Relaxed crystal structures

CuGa4As3S2 (I-4m2), relaxed in r2SCAN:
{"group": "I-4m2", "cell": {"a": 3.924, "c": 27.365}, "sites": [["Cu", "2a", 0, 0, 0], ["S", "4f", 0, 0.5, 0.0449], ["Ga", "4e", 0, 0, 0.5928], ["As", "4f", 0, 0.5, 0.6448], ["Ga", "4e", 0, 0, 0.1973], ["As", "2c", 0, 0.5, 0.25]]}

LiCu3S2 (Pn-3m), relaxed in r2SCAN:
{"group": "Pn-3m", "origin": 2, "cell": {"a": 5.532}, "sites": [["Li", "2a", 0.25, 0.25, 0.25], ["Cu", "6d", 0.25, 0.75, 0.75], ["S", "4b", 0, 0, 0]]}

Cu3Ga5Sb2S6 (I-43m), relaxed in r2SCAN:
{"group": "I-43m", "cell": {"a": 11.041}, "sites": [["Cu", "12d", 0.25, 0.5, 0], ["Ga", "12e", 0.2714, 0, 0], ["Ga", "8c", 0.2678, 0.2678, 0.2678], ["Sb", "8c", 0.1341, 0.1341, 0.1341], ["S", "24g", 0.376, 0.376, 0.1179]]}

Cu3Ga5As2S6 (I-43m), no spin, relaxed in r2SCAN:
{"group": "I-43m", "cell": {"a": 10.788}, "sites": [["Cu", "12d", 0.25, 0.5, 0], ["Ga", "12e", 0.258, 0, 0], ["Ga", "8c", 0.2606, 0.2606, 0.2606], ["As", "8c", 0.1309, 0.1309, 0.1309], ["S", "24g", 0.3765, 0.3765, 0.121]]}

Cu3In5Sb2S6 (I-43m), relaxed in r2SCAN:
{"group": "I-43m", "cell": {"a": 11.588}, "sites": [["Cu", "12d", 0.25, 0.5, 0], ["In", "12e", 0.2822, 0, 0], ["In", "8c", 0.2667, 0.2667, 0.2667], ["Sb", "8c", 0.1316, 0.1316, 0.1316], ["S", "24g", 0.3727, 0.3727, 0.1028]]}

CuSbS2 (P3m1), relaxed in r2SCAN:
{"group": "P3m1", "cell": {"a": 3.885, "c": 6.3}, "sites": [["Sb", "1a", 0, 0, 0], ["Cu", "1b", "1/3", "2/3", 0.5924], ["S", "1b", "1/3", "2/3", 0.2325], ["S", "1c", "2/3", "1/3", 0.7088]]}

LiCuSb2S4 (Pm), relaxed in r2SCAN:
{"group": "Pm", "cell": {"a": 6.438, "b": 3.911, "c": 6.808, "beta": 90.3}, "sites": [["Li", "1a", 0, 0, 0], ["Cu", "1b", 0.004, 0.5, 0.4966], ["Sb", "1a", 0.413, 0, 0.6649], ["Sb", "1b", 0.4178, 0.5, 0.1753], ["S", "1a", 0.133, 0, 0.3439], ["S", "1a", 0.6296, 0, 0.0051], ["S", "1b", 0.1452, 0.5, 0.8179], ["S", "1b", 0.6501, 0.5, 0.4946]]}

Li4BiCu3Sb6S14 (P3), relaxed in r2SCAN:
{"group": "P3", "cell": {"a": 10.476, "c": 6.473}, "sites": [["Bi", "1a", 0, 0, -0.0075], ["Sb", "3d", 0.2854, 0.8621, 0.0145], ["Sb", "3d", 0.6994, 0.1265, -0.0138], ["Cu", "3d", 0.1872, 0.2371, 0.589], ["Li", "3d", 0.9053, 0.3765, 0.5821], ["Li", "1b", "1/3", "2/3", 0.5958], ["S", "3d", 0.1905, 0.2499, 0.2352], ["S", "3d", 0.9147, 0.3901, 0.2131], ["S", "1b", "1/3", "2/3", 0.2211], ["S", "3d", 0.8181, 0.772, 0.7144], ["S", "3d", 0.0797, 0.6197, 0.7225], ["S", "1c", "2/3", "1/3", 0.741]]}
